Relaxed crystal structures

Ce2(CN2)N2 (P-3m1), relaxed in r2SCAN+rVV10:
{"group": "P-3m1", "cell": {"a": 3.826, "c": 8.262}, "sites": [["Ce", "2d", "1/3", "2/3", 0.3253], ["C", "1a", 0, 0, 0], ["N", "2c", 0, 0, 0.1487], ["N", "2d", "1/3", "2/3", 0.6027]]}

EuCN2 (Pnma), relaxed in r2SCAN+rVV10:
{"group": "Pnma", "cell": {"a": 12.181, "b": 3.859, "c": 5.357}, "sites": [["Eu", "4c", 0.1324, 0.25, 0.104], ["C", "4c", 0.379, 0.25, 0.1057], ["N", "4c", 0.3284, 0.25, 0.9058], ["N", "4c", 0.4265, 0.25, 0.3084]]}

YbCN2 (R-3m), relaxed in r2SCAN+rVV10:
{"group": "R-3m", "cell": {"a": 3.615, "c": 14.825}, "sites": [["Yb", "3a", 0, 0, 0], ["C", "3b", 0, 0, 0.5], ["N", "6c", 0, 0, 0.4168]]}

Gd2(CN2)3 (C2/m), relaxed in r2SCAN+rVV10:
{"group": "C2/m", "cell": {"a": 14.394, "b": 3.815, "c": 5.254, "beta": 95.74}, "sites": [["Gd", "4i", 0.1343, 0, 0.0717], ["C", "2c", 0, 0, 0.5], ["C", "4i", 0.6718, 0, 0.5953], ["N", "4i", 0.6899, 0, 0.8311], ["N", "4i", 0.6569, 0, 0.3647], ["N", "4i", 0.9877, 0, 0.2662]]}

Hf2(CN2)N2 (Immm), relaxed in r2SCAN+rVV10:
{"group": "Immm", "cell": {"a": 3.352, "b": 4.154, "c": 14.701}, "sites": [["Hf", "4j", 0.5, 0, 0.19], ["C", "2a", 0, 0, 0], ["N", "4i", 0, 0, 0.0831], ["N", "4i", 0, 0, 0.278]]}

Hf2(CN2)N2 (C2/m), relaxed in r2SCAN+rVV10:
{"group": "I2/m", "cell": {"a": 4.153, "b": 3.352, "c": 14.678, "beta": 92.71}, "sites": [["Hf", "4i", 0.4898, 0, 0.6898], ["C", "2a", 0, 0, 0], ["N", "4i", 0.9767, 0, 0.0826], ["N", "4i", 0.0044, 0, 0.2781]]}

Hf(CN2)2 (P2/m), relaxed in r2SCAN+rVV10:
{"group": "P2/m", "cell": {"a": 5, "b": 3.443, "c": 6.519, "beta": 114.18}, "sites": [["Hf", "1a", 0, 0, 0], ["C", "1e", 0.5, 0.5, 0], ["C", "1c", 0, 0, 0.5], ["N", "2n", 0.3129, 0.5, 0.0753], ["N", "2m", 0.0111, 0, 0.3175]]}

Lu2(CN2)3 (R32), relaxed in r2SCAN+rVV10:
{"group": "R32", "cell": {"a": 6.179, "c": 14.949}, "sites": [["Lu", "6c", 0, 0, 0.3274], ["C", "9e", 0.2878, 0, 0.5], ["N", "18f", 0.4211, -0.0054, 0.0913]]}

Ce2(CN2)N2 (C2/m), no spin, relaxed in r2SCAN+rVV10:
{"group": "C2/m", "cell": {"a": 5.607, "b": 5.749, "c": 6.484, "beta": 109.24}, "sites": [["Ce", "4i", 0.3219, 0, 0.1806], ["C", "2c", 0, 0, 0.5], ["N", "4i", 0.7692, 0, 0.4548], ["N", "4g", 0, 0.2471, 0]]}
